Relaxed crystal structures

LaAuSn (P63mc), relaxed in PBEsol:
{"group": "P6_3mc", "cell": {"a": 4.751, "c": 7.747}, "sites": [["La", "2a", 0, 0, 0], ["Au", "2b", "1/3", "2/3", 0.1933], ["Sn", "2b", "1/3", "2/3", 0.777]]}
